Relaxed surfaces of Fe3Te4O12 (P21/c)

Miller indices refer to the conventional cell with roughly a = 9.3 Å, b = 7.5 Å, c = 16.1 Å, beta = 108.5°. A slab's termination, or an adsorbate's site, needn't be the most stable one. Unless it was free, the lattice is the bulk crystal's, which may come from another functional.

A (100) slab (12 Fe, 48 O and 16 Te atoms), relaxed in r2SCAN+U:
76
Lattice="7.4152 0 0 0 15.8471 0 0 0 22.694" pbc="T T F"
Te 6.208 2.572 6.104
Te 4.883 10.495 6.092
O 6.268 11.406 6.849
O 3.256 0.744 6.925
O 0.257 3.316 6.944
O 4.827 3.467 6.886
O 0.462 8.66 6.919
O 3.427 11.241 6.945
O 6.154 0.95 7.128
O 4.966 8.884 7.126
Te 2.572 7.229 7.244
Te 6.608 7.375 7.243
Te 4.52 15.305 7.241
Te 1.11 15.154 7.285
O 3.861 5.892 7.37
O 7.242 13.814 7.363
O 0.991 6.148 7.659
O 2.689 14.075 7.672
Fe 4.36 4.42 8.529
Fe 6.732 12.321 8.514
O 2.531 3.751 8.626
Fe 0.684 4.291 8.611
O 1.158 11.666 8.603
Fe 3.004 12.229 8.609
O 6.248 4.988 8.894
O 4.843 12.911 8.884
O 2.893 7.847 8.974
O 0.789 15.722 9.039
O 6.245 7.707 9.055
O 4.89 15.622 9.055
Fe 4.693 9.122 9.431
Fe 6.416 1.197 9.466
Te 2.65 2.029 9.588
Te 1.071 9.958 9.57
O 6.52 10.562 9.739
O 0.475 2.605 9.789
O 4.584 2.643 9.77
O 3.203 10.531 9.78
O 4.191 5.328 10.423
O 6.883 13.232 10.388
O 0.874 5.279 10.45
O 2.793 13.211 10.464
Te 6.336 5.898 10.623
Te 4.836 13.82 10.618
Fe 1.142 14.588 10.731
Fe 2.702 6.736 10.766
O 2.721 0.266 11.103
O 1.148 8.143 11.138
O 6.581 0.064 11.23
O 4.502 8 11.22
O 2.545 2.945 11.317
O 1.144 10.864 11.302
Fe 4.386 3.651 11.609
O 6.232 4.196 11.6
Fe 6.707 11.534 11.586
O 4.867 12.107 11.586
Fe 0.655 3.519 11.669
Fe 3.031 11.45 11.674
O 6.399 9.7 12.535
O 4.728 1.801 12.588
O 0.17 2.032 12.809
O 3.534 9.958 12.813
Te 2.977 0.602 12.929
O 1.304 14.86 12.903
Te 6.317 0.681 12.96
Te 0.789 8.479 12.952
Te 4.817 8.62 12.95
O 2.426 6.972 13.071
O 7.139 12.536 13.234
O 1.11 4.451 13.334
O 3.951 4.615 13.271
O 6.938 7.194 13.281
O 4.216 15.15 13.317
O 2.562 12.347 13.353
Te 1.184 13.323 14.041
Te 2.484 5.362 14.108

A (100) slab with H2O added as an adsorbate (12 Fe, 2 H, 49 O and 16 Te atoms), relaxed in r2SCAN+U with the first 18 atoms held:
79
Lattice="7.4152 0 0 0 15.8471 0 0 0 22.694" pbc="T T F"
Te 6.208 2.572 6.104
Te 4.883 10.495 6.092
O 6.268 11.406 6.849
O 3.256 0.744 6.925
O 0.257 3.316 6.944
O 4.827 3.467 6.886
O 0.462 8.66 6.919
O 3.427 11.241 6.945
O 6.154 0.95 7.128
O 4.966 8.884 7.126
Te 2.572 7.229 7.244
Te 6.608 7.375 7.243
Te 4.52 15.305 7.241
Te 1.11 15.154 7.285
O 3.861 5.892 7.37
O 7.242 13.814 7.363
O 0.991 6.148 7.659
O 2.689 14.075 7.672
Fe 4.363 4.419 8.529
Fe 6.723 12.323 8.515
O 2.536 3.752 8.627
Fe 0.69 4.286 8.612
O 1.151 11.651 8.592
Fe 3 12.23 8.609
O 6.256 4.99 8.892
O 4.837 12.911 8.882
O 2.893 7.849 8.974
O 0.789 15.721 9.041
O 6.242 7.709 9.055
O 4.892 15.621 9.055
Fe 4.681 9.117 9.437
Fe 6.415 1.205 9.47
Te 2.663 2.027 9.588
Te 1.061 9.963 9.571
O 6.51 10.567 9.731
O 0.48 2.606 9.793
O 4.592 2.646 9.772
O 3.189 10.529 9.776
O 4.197 5.335 10.405
O 6.872 13.234 10.387
O 0.882 5.283 10.453
O 2.781 13.206 10.457
Te 6.336 5.901 10.618
Te 4.835 13.82 10.617
Fe 2.697 6.718 10.744
Fe 1.133 14.587 10.731
O 2.724 0.271 11.1
O 6.561 0.075 11.236
O 4.469 7.989 11.228
O 1.187 8.103 11.191
O 2.555 2.943 11.317
O 1.129 10.859 11.303
Fe 4.384 3.674 11.623
O 6.24 4.206 11.604
Fe 6.687 11.515 11.595
O 4.854 12.104 11.582
Fe 0.669 3.525 11.67
Fe 3.015 11.456 11.671
O 6.365 9.699 12.519
O 4.715 1.822 12.609
O 0.155 2.045 12.816
O 3.487 9.95 12.807
Te 2.97 0.615 12.926
O 1.294 14.862 12.89
Te 6.305 0.691 12.967
Te 0.831 8.465 12.991
Te 4.795 8.635 12.951
O 3.962 4.718 13.219
O 7.127 12.537 13.226
O 1.177 4.421 13.332
O 2.372 7.018 13.258
O 6.923 7.21 13.292
O 2.55 12.356 13.346
O 4.213 15.168 13.318
Te 1.17 13.33 14.033
Te 2.501 5.333 14.196
H 7.177 6.367 14.71
H 7.214 4.977 15.318
O 0.1 5.873 15.5

A (100) slab with H2O added as an adsorbate (12 Fe, 2 H, 49 O and 16 Te atoms), relaxed in r2SCAN+U with the first 18 atoms held:
79
Lattice="7.4152 0 0 0 15.8471 0 0 0 22.694" pbc="T T F"
Te 6.208 2.572 6.104
Te 4.883 10.495 6.092
O 6.268 11.406 6.849
O 3.256 0.744 6.925
O 0.257 3.316 6.944
O 4.827 3.467 6.886
O 0.462 8.66 6.919
O 3.427 11.241 6.945
O 6.154 0.95 7.128
O 4.966 8.884 7.126
Te 2.572 7.229 7.244
Te 6.608 7.375 7.243
Te 4.52 15.305 7.241
Te 1.11 15.154 7.285
O 3.861 5.892 7.37
O 7.242 13.814 7.363
O 0.991 6.148 7.659
O 2.689 14.075 7.672
Fe 4.358 4.42 8.528
Fe 6.733 12.317 8.518
O 2.527 3.746 8.623
Fe 0.679 4.295 8.608
O 1.161 11.666 8.599
Fe 3.007 12.233 8.61
O 6.244 4.988 8.894
O 4.851 12.915 8.883
O 2.893 7.848 8.972
O 0.795 15.718 9.045
O 6.24 7.703 9.055
O 4.886 15.626 9.055
Fe 4.69 9.13 9.428
Fe 6.41 1.202 9.46
Te 2.644 2.03 9.587
Te 1.087 9.958 9.564
O 6.522 10.562 9.726
O 0.475 2.607 9.787
O 4.578 2.65 9.771
O 3.203 10.531 9.776
O 0.867 5.283 10.449
O 4.186 5.335 10.42
O 2.807 13.212 10.446
O 6.883 13.233 10.404
Te 6.328 5.908 10.621
Te 4.822 13.817 10.618
Fe 2.695 6.75 10.771
Fe 1.097 14.606 10.762
O 2.72 0.252 11.133
O 1.136 8.138 11.135
O 6.547 0.094 11.227
O 4.469 8.011 11.215
O 2.539 2.944 11.321
O 1.149 10.855 11.294
Fe 4.379 3.667 11.605
O 6.226 4.202 11.6
Fe 6.708 11.519 11.571
O 4.867 12.112 11.598
Fe 0.651 3.541 11.662
Fe 3.018 11.471 11.693
O 6.383 9.677 12.507
O 4.705 1.808 12.597
O 0.172 2.048 12.809
O 3.526 9.98 12.837
Te 2.959 0.678 12.936
Te 0.761 8.475 12.947
Te 4.792 8.624 12.947
O 1.145 14.875 12.909
Te 6.336 0.695 12.966
O 2.417 6.976 13.076
O 1.11 4.458 13.33
O 3.943 4.624 13.267
O 6.918 7.178 13.268
O 2.557 12.448 13.305
O 7.177 12.379 13.264
O 4.102 15.17 13.41
Te 2.479 5.368 14.112
Te 1.142 13.339 14.054
H 5.795 13.044 14.544
H 5.033 14.346 14.659
O 5.74 13.835 15.102

A (100) slab with H2O added as an adsorbate (12 Fe, 2 H, 49 O and 16 Te atoms), relaxed in r2SCAN+U with the first 18 atoms held:
79
Lattice="7.4152 0 0 0 15.8471 0 0 0 22.694" pbc="T T F"
Te 6.208 2.572 6.104
Te 4.883 10.495 6.092
O 6.268 11.406 6.849
O 3.256 0.744 6.925
O 0.257 3.316 6.944
O 4.827 3.467 6.886
O 0.462 8.66 6.919
O 3.427 11.241 6.945
O 6.154 0.95 7.128
O 4.966 8.884 7.126
Te 2.572 7.229 7.244
Te 6.608 7.375 7.243
Te 4.52 15.305 7.241
Te 1.11 15.154 7.285
O 3.861 5.892 7.37
O 7.242 13.814 7.363
O 0.991 6.148 7.659
O 2.689 14.075 7.672
Fe 4.351 4.406 8.523
Fe 6.737 12.324 8.51
O 2.535 3.672 8.599
Fe 0.681 4.291 8.594
O 1.16 11.664 8.592
Fe 3.004 12.249 8.606
O 6.23 4.981 8.884
O 4.865 12.904 8.868
O 2.88 7.845 8.971
O 0.819 15.741 9.034
O 4.885 15.651 9.05
O 6.223 7.695 9.055
Fe 4.677 9.142 9.423
Fe 6.426 1.191 9.485
Te 1.086 9.961 9.552
Te 2.636 2.03 9.654
O 6.514 10.564 9.71
O 0.496 2.619 9.784
O 4.586 2.636 9.818
O 3.189 10.535 9.777
O 0.85 5.305 10.409
O 4.175 5.324 10.432
O 2.812 13.206 10.435
O 6.895 13.223 10.453
Te 6.284 5.914 10.603
Te 4.82 13.81 10.608
Fe 2.654 6.757 10.782
Fe 1.015 14.681 10.885
O 1.078 8.11 11.137
O 4.394 8.012 11.193
O 6.714 0.167 11.267
O 2.544 3.001 11.32
O 1.132 10.841 11.292
O 2.587 0.16 11.483
Fe 0.667 3.622 11.618
Fe 4.385 3.636 11.622
O 6.211 4.207 11.587
Fe 6.671 11.493 11.559
O 4.849 12.111 11.591
Fe 2.985 11.511 11.68
O 6.332 9.579 12.396
O 4.704 1.568 12.775
O 0.141 2.164 12.816
O 3.501 10.015 12.843
Te 0.649 8.531 12.92
Te 4.695 8.602 12.935
O 2.549 6.97 13.045
O 0.621 14.57 13.009
Te 6.384 0.435 13.084
O 4.909 14.927 13.103
Te 3.24 0.245 13.244
O 3.891 4.449 13.347
O 1.079 4.577 13.271
O 6.93 7.162 13.339
O 2.502 12.57 13.257
O 7.116 11.934 13.42
H 0.886 2.137 13.471
H 2.974 2.705 13.824
O 2.447 1.936 14.095
Te 2.477 5.401 14.103
Te 0.956 13.088 14.118

A (100) slab (12 Fe, 48 O and 16 Te atoms), relaxed in r2SCAN+U with the first 18 atoms held:
76
Lattice="7.4152 0 0 0 15.8471 0 0 0 22.694" pbc="T T F"
Te 6.208 2.572 6.104
Te 4.883 10.495 6.092
O 6.268 11.406 6.849
O 3.256 0.744 6.925
O 0.257 3.316 6.944
O 4.827 3.467 6.886
O 0.462 8.66 6.919
O 3.427 11.241 6.945
O 6.154 0.95 7.128
O 4.966 8.884 7.126
Te 2.572 7.229 7.244
Te 6.608 7.375 7.243
Te 4.52 15.305 7.241
Te 1.11 15.154 7.285
O 3.861 5.892 7.37
O 7.242 13.814 7.363
O 0.991 6.148 7.659
O 2.689 14.075 7.672
Fe 4.354 4.412 8.53
Fe 6.739 12.327 8.514
O 2.519 3.737 8.613
Fe 0.674 4.298 8.609
O 1.163 11.665 8.604
Fe 3.007 12.232 8.603
O 6.24 4.986 8.891
O 4.859 12.908 8.888
O 2.893 7.845 8.975
O 0.78 15.753 9.019
O 6.245 7.708 9.055
O 4.875 15.626 9.059
Fe 4.692 9.118 9.431
Fe 6.41 1.187 9.459
Te 2.619 2.033 9.585
Te 1.072 9.959 9.571
O 6.526 10.574 9.744
O 0.473 2.6 9.788
O 4.57 2.647 9.764
O 3.206 10.525 9.779
O 4.182 5.322 10.42
O 6.912 13.243 10.416
O 0.864 5.272 10.45
O 2.82 13.192 10.453
Te 6.324 5.889 10.624
Te 4.783 13.809 10.623
Fe 2.7 6.731 10.765
Fe 0.984 14.642 10.796
O 1.148 8.137 11.139
O 6.592 0.068 11.249
O 2.543 0.213 11.155
O 4.5 8 11.22
O 2.53 2.936 11.317
O 1.152 10.857 11.308
Fe 4.377 3.626 11.604
O 6.222 4.187 11.597
Fe 6.72 11.543 11.592
O 4.878 12.103 11.592
Fe 0.644 3.513 11.679
Fe 3.038 11.436 11.67
O 6.405 9.696 12.536
O 4.693 1.781 12.555
O 0.142 2.038 12.83
O 3.54 9.957 12.824
Te 2.9 0.551 12.967
Te 6.273 0.697 12.975
Te 0.789 8.472 12.951
Te 4.823 8.616 12.95
O 2.423 6.965 13.072
O 1.266 14.885 13.087
O 1.106 4.45 13.336
O 3.949 4.606 13.265
O 6.931 7.191 13.275
O 2.582 12.371 13.331
O 7.155 12.526 13.254
O 4.179 15.123 13.297
Te 2.487 5.354 14.106
Te 1.198 13.264 14.108

A (100) slab with H added as an adsorbate (12 Fe, 1 H, 48 O and 16 Te atoms, net moment 1 μB), relaxed in r2SCAN+U with the first 18 atoms held:
77
Lattice="7.4152 0 0 0 15.8471 0 0 0 22.694" pbc="T T F"
Te 6.208 2.572 6.104
Te 4.883 10.495 6.092
O 6.268 11.406 6.849
O 3.256 0.744 6.925
O 0.257 3.316 6.944
O 4.827 3.467 6.886
O 0.462 8.66 6.919
O 3.427 11.241 6.945
O 6.154 0.95 7.128
O 4.966 8.884 7.126
Te 2.572 7.229 7.244
Te 6.608 7.375 7.243
Te 4.52 15.305 7.241
Te 1.11 15.154 7.285
O 3.861 5.892 7.37
O 7.242 13.814 7.363
O 0.991 6.148 7.659
O 2.689 14.075 7.672
Fe 4.382 4.425 8.528
Fe 6.742 12.311 8.501
Fe 0.707 4.306 8.583
O 1.155 11.644 8.59
Fe 2.993 12.23 8.594
O 2.601 3.675 8.692
O 6.204 5.033 8.942
O 4.849 12.904 8.866
O 2.892 7.846 8.984
O 0.805 15.714 9.045
O 6.256 7.733 9.064
O 4.908 15.594 9.067
Fe 4.688 9.101 9.417
Fe 6.442 1.238 9.477
Te 2.66 2.005 9.592
Te 1.077 9.949 9.578
O 6.517 10.557 9.738
O 4.636 2.614 9.838
O 3.193 10.54 9.792
O 0.588 2.499 9.923
O 2.785 13.224 10.415
O 6.869 13.232 10.395
O 4.139 5.307 10.496
O 0.881 5.277 10.559
Te 6.37 5.894 10.644
Te 4.855 13.828 10.571
Fe 2.673 6.726 10.77
Fe 1.125 14.589 10.752
O 6.618 0.064 11.214
O 1.123 8.131 11.171
O 4.412 8.057 11.239
O 2.718 0.092 11.279
O 1.136 10.879 11.305
O 2.606 2.771 11.462
Fe 4.407 3.68 11.586
O 6.252 4.173 11.635
Fe 3.004 11.499 11.648
Fe 6.668 11.476 11.569
O 4.85 12.123 11.58
Fe 0.669 3.514 11.671
O 6.361 9.671 12.522
O 4.751 1.688 12.647
Te 2.963 0.891 12.92
O 0.235 1.971 12.895
O 3.497 10.067 12.882
Te 6.466 0.571 12.985
Te 0.748 8.429 12.985
Te 4.742 8.675 12.96
O 2.394 6.94 13.111
O 0.902 14.898 13.054
O 2.58 12.735 13.212
O 3.957 4.555 13.321
O 6.897 7.154 13.318
O 7.125 12.316 13.312
O 1.137 4.37 13.383
H 3.539 14.318 13.395
O 3.918 15.18 13.677
Te 2.493 5.323 14.141
Te 1.05 13.307 14.082

A (100) slab with H added as an adsorbate (12 Fe, 1 H, 48 O and 16 Te atoms, net moment 1 μB), relaxed in r2SCAN+U with the first 18 atoms held:
77
Lattice="7.4152 0 0 0 15.8471 0 0 0 22.694" pbc="T T F"
Te 6.208 2.572 6.104
Te 4.883 10.495 6.092
O 6.268 11.406 6.849
O 3.256 0.744 6.925
O 0.257 3.316 6.944
O 4.827 3.467 6.886
O 0.462 8.66 6.919
O 3.427 11.241 6.945
O 6.154 0.95 7.128
O 4.966 8.884 7.126
Te 2.572 7.229 7.244
Te 6.608 7.375 7.243
Te 4.52 15.305 7.241
Te 1.11 15.154 7.285
O 3.861 5.892 7.37
O 7.242 13.814 7.363
O 0.991 6.148 7.659
O 2.689 14.075 7.672
Fe 4.362 4.409 8.512
Fe 6.718 12.317 8.53
O 2.536 3.744 8.626
Fe 0.689 4.28 8.596
O 1.142 11.626 8.609
Fe 3.002 12.223 8.625
O 6.252 4.985 8.872
O 4.841 12.899 8.898
O 2.904 7.826 8.987
O 0.787 15.738 9.036
O 6.229 7.692 9.067
O 4.889 15.639 9.052
Fe 6.429 1.171 9.467
Fe 4.688 9.145 9.488
Te 2.656 2.029 9.609
Te 1.095 9.967 9.604
O 3.153 10.49 9.708
O 0.479 2.607 9.798
O 4.586 2.648 9.79
O 6.49 10.564 9.76
O 0.879 5.291 10.396
O 4.218 5.343 10.376
O 6.893 13.225 10.393
O 2.786 13.29 10.409
Te 6.319 5.906 10.587
Fe 2.635 6.584 10.637
Te 4.823 13.807 10.634
Fe 1.165 14.567 10.727
O 2.69 0.29 11.134
O 6.633 0.109 11.277
O 2.547 2.984 11.323
O 1.337 7.961 11.369
O 4.503 8.048 11.365
O 1.114 10.794 11.352
Fe 4.392 3.648 11.62
O 6.229 4.205 11.575
Fe 6.678 11.521 11.601
O 4.847 12.137 11.628
Fe 0.648 3.522 11.652
Fe 2.969 11.502 11.709
O 4.737 1.866 12.641
O 6.381 9.757 12.657
O 0.191 2.099 12.87
Te 2.943 0.517 12.974
Te 6.311 0.745 12.991
O 3.583 9.942 13.048
O 1.461 14.789 12.954
O 3.899 4.852 13.145
Te 0.92 8.45 13.107
Te 5.014 8.5 13.089
O 1.067 4.693 13.176
O 7.154 12.581 13.227
O 6.874 7.301 13.345
O 4.301 15.165 13.285
O 2.518 12.178 13.684
H 3.526 10.529 13.823
O 2.302 7.142 13.892
Te 2.448 5.256 14.218
Te 1.156 13.293 14.156

A (100) slab with H added as an adsorbate (12 Fe, 1 H, 48 O and 16 Te atoms, net moment 1 μB), relaxed in r2SCAN+U with the first 18 atoms held:
77
Lattice="7.4152 0 0 0 15.8471 0 0 0 22.694" pbc="T T F"
Te 6.208 2.572 6.104
Te 4.883 10.495 6.092
O 6.268 11.406 6.849
O 3.256 0.744 6.925
O 0.257 3.316 6.944
O 4.827 3.467 6.886
O 0.462 8.66 6.919
O 3.427 11.241 6.945
O 6.154 0.95 7.128
O 4.966 8.884 7.126
Te 2.572 7.229 7.244
Te 6.608 7.375 7.243
Te 4.52 15.305 7.241
Te 1.11 15.154 7.285
O 3.861 5.892 7.37
O 7.242 13.814 7.363
O 0.991 6.148 7.659
O 2.689 14.075 7.672
Fe 4.368 4.421 8.536
Fe 6.738 12.316 8.51
O 2.532 3.761 8.64
Fe 0.671 4.29 8.621
O 1.155 11.653 8.604
Fe 2.998 12.214 8.603
O 6.243 4.982 8.906
O 4.844 12.895 8.876
O 2.888 7.852 8.975
O 6.249 7.722 9.05
O 4.911 15.608 9.06
O 0.776 15.693 9.052
Fe 4.683 9.097 9.432
Fe 6.407 1.223 9.483
Te 2.609 2.04 9.563
Te 1.065 9.95 9.586
O 0.51 2.568 9.705
O 4.59 2.65 9.775
O 3.198 10.522 9.785
O 6.517 10.563 9.752
O 4.153 5.314 10.419
O 0.876 5.364 10.407
O 6.879 13.239 10.386
O 2.799 13.196 10.453
Te 6.365 5.899 10.635
Te 4.833 13.8 10.598
Fe 2.668 6.704 10.739
Fe 1.155 14.546 10.718
O 2.723 0.197 11.085
O 4.471 7.997 11.228
O 1.154 8.153 11.16
O 6.565 0.155 11.344
O 1.14 10.877 11.308
O 2.556 2.846 11.353
Fe 4.385 3.677 11.571
O 6.234 4.221 11.626
Fe 6.699 11.509 11.596
O 4.865 12.098 11.585
Fe 0.695 3.561 11.693
Fe 3.032 11.425 11.675
O 6.381 9.701 12.564
O 4.674 1.803 12.68
O 3.509 9.948 12.831
Te 2.889 0.648 12.873
O 1.325 14.865 12.921
O 0.023 2.032 13.046
Te 0.786 8.392 12.982
Te 4.808 8.614 12.952
Te 6.093 0.528 13.081
O 2.289 6.86 13.08
O 6.864 7.157 13.231
O 7.14 12.561 13.23
O 3.929 4.606 13.266
O 2.582 12.367 13.349
O 4.223 15.232 13.309
O 1.141 4.237 13.66
H 0.094 2.594 13.835
Te 1.194 13.318 14.047
Te 2.511 5.309 14.208

A (100) slab with H added as an adsorbate (12 Fe, 1 H, 48 O and 16 Te atoms, net moment 1 μB), relaxed in r2SCAN+U with the first 18 atoms held:
77
Lattice="7.4152 0 0 0 15.8471 0 0 0 22.694" pbc="T T F"
Te 6.208 2.572 6.104
Te 4.883 10.495 6.092
O 6.268 11.406 6.849
O 3.256 0.744 6.925
O 0.257 3.316 6.944
O 4.827 3.467 6.886
O 0.462 8.66 6.919
O 3.427 11.241 6.945
O 6.154 0.95 7.128
O 4.966 8.884 7.126
Te 2.572 7.229 7.244
Te 6.608 7.375 7.243
Te 4.52 15.305 7.241
Te 1.11 15.154 7.285
O 3.861 5.892 7.37
O 7.242 13.814 7.363
O 0.991 6.148 7.659
O 2.689 14.075 7.672
Fe 4.37 4.395 8.526
Fe 6.708 12.332 8.517
O 2.537 3.759 8.639
Fe 0.685 4.274 8.622
O 1.139 11.626 8.589
Fe 2.996 12.235 8.606
O 6.26 4.987 8.892
O 4.831 12.905 8.895
O 2.869 7.86 8.981
O 0.797 15.706 9.045
O 6.238 7.726 9.051
O 4.908 15.6 9.062
Fe 4.652 9.1 9.432
Fe 6.397 1.246 9.481
Te 2.595 2.039 9.615
Te 1.042 9.973 9.583
O 0.524 2.576 9.741
O 6.501 10.58 9.734
O 4.618 2.667 9.774
O 3.159 10.531 9.78
O 0.881 5.327 10.409
O 4.208 5.354 10.353
O 6.854 13.245 10.411
O 2.774 13.204 10.454
Te 6.322 5.903 10.612
Fe 2.613 6.564 10.607
Te 4.827 13.833 10.624
Fe 1.083 14.635 10.774
O 2.714 0.255 11.141
O 4.429 7.993 11.217
O 6.599 0.194 11.277
O 2.581 2.942 11.343
O 1.109 10.826 11.332
O 1.304 7.97 11.414
Fe 4.391 3.663 11.57
Fe 6.655 11.495 11.618
O 4.83 12.101 11.592
O 6.182 4.301 11.677
Fe 2.987 11.49 11.661
Fe 0.678 3.56 11.775
O 6.328 9.687 12.531
O 4.717 1.853 12.664
O 3.383 9.912 12.82
Te 2.994 0.662 12.949
Te 4.759 8.653 12.924
O 1.192 14.841 12.9
Te 6.347 0.746 13.037
O 0.153 2.131 13.057
O 3.797 4.872 13.126
Te 1.038 8.572 13.127
O 2.518 12.357 13.338
O 7.098 12.463 13.268
O 0.962 4.997 13.38
O 4.152 15.166 13.389
H 0.05 6.337 13.532
O 7.107 7.268 13.632
O 2.46 7.338 13.903
Te 1.129 13.322 14.036
Te 2.496 5.422 14.29

A (100) slab with H added as an adsorbate (12 Fe, 1 H, 48 O and 16 Te atoms, net moment 1 μB), relaxed in r2SCAN+U with the first 18 atoms held:
77
Lattice="7.4152 0 0 0 15.8471 0 0 0 22.694" pbc="T T F"
Te 6.208 2.572 6.104
Te 4.883 10.495 6.092
O 6.268 11.406 6.849
O 3.256 0.744 6.925
O 0.257 3.316 6.944
O 4.827 3.467 6.886
O 0.462 8.66 6.919
O 3.427 11.241 6.945
O 6.154 0.95 7.128
O 4.966 8.884 7.126
Te 2.572 7.229 7.244
Te 6.608 7.375 7.243
Te 4.52 15.305 7.241
Te 1.11 15.154 7.285
O 3.861 5.892 7.37
O 7.242 13.814 7.363
O 0.991 6.148 7.659
O 2.689 14.075 7.672
Fe 4.377 4.425 8.543
Fe 6.736 12.315 8.509
O 2.536 3.727 8.647
Fe 0.679 4.295 8.629
O 1.151 11.654 8.596
Fe 2.989 12.231 8.599
O 6.253 4.972 8.922
O 4.843 12.911 8.867
O 6.247 7.72 9.048
O 2.885 7.86 8.97
O 0.809 15.726 9.034
O 4.902 15.609 9.063
Fe 4.685 9.104 9.427
Fe 6.435 1.235 9.466
Te 2.633 2.019 9.568
Te 1.075 9.954 9.584
O 4.6 2.654 9.748
O 6.507 10.557 9.734
O 0.549 2.585 9.779
O 3.188 10.539 9.792
O 0.882 5.345 10.43
O 4.124 5.305 10.417
O 2.783 13.227 10.421
O 6.855 13.223 10.404
Te 4.846 13.827 10.58
Te 6.398 5.886 10.66
Fe 2.669 6.721 10.75
Fe 1.125 14.591 10.764
O 2.701 0.102 11.236
O 6.682 0.083 11.189
O 4.396 8.037 11.227
O 1.137 8.153 11.157
O 1.125 10.89 11.301
O 2.623 2.732 11.414
Fe 4.395 3.696 11.564
O 6.218 4.22 11.636
Fe 6.652 11.471 11.575
O 4.836 12.128 11.588
Fe 2.993 11.495 11.665
Fe 0.669 3.48 11.792
O 6.329 9.672 12.502
O 4.776 1.665 12.584
Te 2.979 0.909 12.881
Te 4.736 8.661 12.946
O 3.474 10.041 12.866
Te 6.483 0.508 12.991
O 0.295 1.855 13.025
Te 0.749 8.392 12.978
O 0.882 14.831 13.025
O 2.335 6.939 13.108
O 6.855 7.134 13.22
O 2.568 12.69 13.231
O 3.876 4.556 13.262
O 7.109 12.268 13.329
H 3.496 14.307 13.386
O 1.049 4.399 13.552
O 3.899 15.169 13.626
Te 1.032 13.272 14.087
Te 2.471 5.329 14.181

A (100) slab with H added as an adsorbate (12 Fe, 1 H, 48 O and 16 Te atoms, net moment 1 μB), relaxed in r2SCAN+U with the first 18 atoms held:
77
Lattice="7.4152 0 0 0 15.8471 0 0 0 22.694" pbc="T T F"
Te 6.208 2.572 6.104
Te 4.883 10.495 6.092
O 6.268 11.406 6.849
O 3.256 0.744 6.925
O 0.257 3.316 6.944
O 4.827 3.467 6.886
O 0.462 8.66 6.919
O 3.427 11.241 6.945
O 6.154 0.95 7.128
O 4.966 8.884 7.126
Te 2.572 7.229 7.244
Te 6.608 7.375 7.243
Te 4.52 15.305 7.241
Te 1.11 15.154 7.285
O 3.861 5.892 7.37
O 7.242 13.814 7.363
O 0.991 6.148 7.659
O 2.689 14.075 7.672
Fe 4.378 4.424 8.546
Fe 6.736 12.317 8.507
O 2.538 3.731 8.642
Fe 0.679 4.291 8.628
O 1.149 11.654 8.599
Fe 2.987 12.234 8.598
O 6.257 4.971 8.922
O 4.841 12.911 8.871
O 2.885 7.862 8.971
O 0.816 15.726 9.031
O 6.247 7.717 9.051
O 4.909 15.605 9.065
Fe 4.681 9.105 9.428
Fe 6.45 1.223 9.457
Te 2.612 2.029 9.57
Te 1.073 9.957 9.592
O 0.55 2.573 9.735
O 6.506 10.557 9.74
O 4.593 2.661 9.768
O 3.188 10.545 9.797
O 4.143 5.309 10.421
O 0.891 5.355 10.426
O 2.776 13.239 10.421
O 6.854 13.228 10.405
Te 4.855 13.831 10.578
Te 6.405 5.892 10.653
Fe 2.675 6.715 10.748
Fe 1.14 14.578 10.774
O 6.719 0.086 11.192
O 4.4 8.043 11.229
O 1.145 8.155 11.162
O 2.678 0.121 11.255
O 1.124 10.899 11.305
O 2.584 2.774 11.409
Fe 4.408 3.686 11.561
O 6.246 4.216 11.641
Fe 6.649 11.466 11.583
O 4.834 12.135 11.591
Fe 2.992 11.499 11.668
Fe 0.67 3.485 11.814
O 6.326 9.681 12.516
O 4.765 1.66 12.575
Te 2.975 0.913 12.9
Te 4.738 8.67 12.948
O 3.469 10.047 12.871
Te 6.485 0.501 12.994
Te 0.765 8.363 12.988
O 0.26 1.876 13.077
O 2.322 6.912 13.1
O 0.875 14.855 13.071
O 3.905 4.562 13.25
O 6.852 7.124 13.215
O 2.567 12.725 13.224
O 7.106 12.283 13.333
H 3.489 14.313 13.387
O 1.105 4.329 13.655
O 3.875 15.176 13.656
Te 1.031 13.274 14.102
Te 2.514 5.317 14.208

A (100) slab with H added as an adsorbate (12 Fe, 1 H, 48 O and 16 Te atoms, net moment 1 μB), relaxed in r2SCAN+U with the first 18 atoms held:
77
Lattice="7.4152 0 0 0 15.8471 0 0 0 22.694" pbc="T T F"
Te 6.208 2.572 6.104
Te 4.883 10.495 6.092
O 6.268 11.406 6.849
O 3.256 0.744 6.925
O 0.257 3.316 6.944
O 4.827 3.467 6.886
O 0.462 8.66 6.919
O 3.427 11.241 6.945
O 6.154 0.95 7.128
O 4.966 8.884 7.126
Te 2.572 7.229 7.244
Te 6.608 7.375 7.243
Te 4.52 15.305 7.241
Te 1.11 15.154 7.285
O 3.861 5.892 7.37
O 7.242 13.814 7.363
O 0.991 6.148 7.659
O 2.689 14.075 7.672
Fe 4.367 4.428 8.517
Fe 6.722 12.307 8.507
O 2.532 3.732 8.631
Fe 0.68 4.302 8.593
Fe 2.97 12.237 8.577
O 1.082 11.59 8.657
O 6.248 4.967 8.91
O 4.888 12.982 8.881
O 2.879 7.823 8.984
O 0.811 15.742 9.04
O 6.222 7.659 9.072
O 4.885 15.672 9.062
Fe 6.462 1.154 9.424
Fe 4.67 9.153 9.475
Te 2.65 2.018 9.551
Te 1.073 9.946 9.625
O 0.512 2.595 9.792
O 4.574 2.662 9.764
O 6.441 10.525 9.808
O 3.118 10.437 9.918
O 4.188 5.332 10.443
O 0.874 5.261 10.451
O 2.778 13.239 10.515
O 6.884 13.209 10.459
Te 6.336 5.911 10.621
Te 4.841 13.811 10.591
Fe 1.176 14.521 10.737
Fe 2.684 6.771 10.824
O 6.713 0.052 11.201
O 2.665 0.171 11.205
O 1.069 8.049 11.231
O 4.43 8.032 11.284
O 2.562 2.837 11.365
O 1.093 10.835 11.392
Fe 0.658 3.528 11.65
Fe 4.401 3.66 11.566
O 6.241 4.171 11.596
Fe 6.65 11.498 11.57
O 4.821 12.127 11.615
Fe 2.972 11.49 11.67
O 4.744 1.647 12.547
O 6.353 9.654 12.595
Te 2.973 0.831 12.898
O 0.241 1.995 12.863
O 3.5 10.066 12.931
Te 6.504 0.567 12.959
Te 0.667 8.458 13.013
Te 4.707 8.653 13.022
O 2.489 6.912 13.125
O 0.963 14.976 13.162
O 1.126 4.431 13.305
O 3.956 4.473 13.291
O 7.072 12.408 13.324
O 2.542 12.72 13.283
O 6.867 7.144 13.388
H 3.518 14.254 13.387
O 3.954 15.125 13.562
Te 2.516 5.297 14.116
Te 1.018 13.324 14.138
